Relaxed structures: Pt(001) on BaO-ended BaZrO3(001) (cubic perovskite structure)

The metal film is strained to fit the substrate, and the learned potential PET-MAD placed it. DFT then relaxed the substrate's upper half and the film's two nearest planes, with the rest of the film rigid.

The substrate's slab alone (8 Ba, 24 O and 8 Zr atoms), relaxed in r2SCAN+rVV10:
40
Lattice="8.3866 0 0 0 8.3866 0 0 0 25.6573" pbc="T T F"
O 2.096 0 5.5
O 6.29 0 5.5
O 0 2.097 5.502
Zr 2.097 2.097 5.516
O 4.193 2.097 5.502
Zr 6.29 2.097 5.516
O 2.096 4.193 5.5
O 6.29 4.193 5.5
O 0 6.29 5.502
Zr 2.097 6.29 5.516
O 4.193 6.29 5.502
Zr 6.29 6.29 5.516
Ba 0 0 7.491
Ba 4.193 0 7.491
O 2.097 2.097 7.491
O 6.29 2.097 7.491
Ba 0 4.193 7.491
Ba 4.193 4.193 7.491
O 2.097 6.29 7.491
O 6.29 6.29 7.491
O 2.097 0 9.643
O 6.29 0 9.643
O 0 2.095 9.643
O 4.193 2.095 9.643
O 2.097 4.193 9.643
O 6.29 4.193 9.643
O 0 6.289 9.643
O 4.193 6.288 9.643
Zr 2.095 2.1 9.671
Zr 6.288 2.1 9.671
Zr 2.095 6.294 9.671
Zr 6.288 6.294 9.671
Ba 4.186 0.018 11.556
Ba 8.38 0.018 11.556
Ba 4.186 4.211 11.556
Ba 8.38 4.211 11.556
O 2.103 2.081 11.696
O 6.296 2.081 11.696
O 2.103 6.274 11.696
O 6.296 6.274 11.696

The strained film alone (36 Pt atoms), relaxed in r2SCAN+rVV10:
36
Lattice="8.3866 0 0 0 8.3866 0 0 0 25.6573" pbc="T T F"
Pt 2.624 0.66 13.993
Pt 5.419 0.66 13.993
Pt 8.215 0.66 13.993
Pt 2.624 3.455 13.993
Pt 5.419 3.455 13.993
Pt 8.215 3.455 13.993
Pt 2.624 6.251 13.993
Pt 5.419 6.251 13.993
Pt 8.215 6.251 13.993
Pt 1.227 2.06 15.884
Pt 4.023 2.06 15.884
Pt 6.818 2.06 15.884
Pt 1.227 4.855 15.884
Pt 4.023 4.855 15.884
Pt 6.818 4.855 15.884
Pt 1.227 7.651 15.884
Pt 4.023 7.651 15.884
Pt 6.818 7.651 15.884
Pt 2.627 0.666 17.793
Pt 5.423 0.666 17.793
Pt 8.218 0.666 17.793
Pt 2.627 3.462 17.793
Pt 5.423 3.462 17.793
Pt 8.218 3.462 17.793
Pt 2.627 6.257 17.793
Pt 5.423 6.257 17.793
Pt 8.218 6.257 17.793
Pt 1.23 2.064 19.756
Pt 4.025 2.064 19.756
Pt 6.821 2.064 19.756
Pt 1.23 4.859 19.756
Pt 4.025 4.859 19.756
Pt 6.821 4.859 19.756
Pt 1.23 7.655 19.756
Pt 4.025 7.655 19.756
Pt 6.821 7.655 19.756
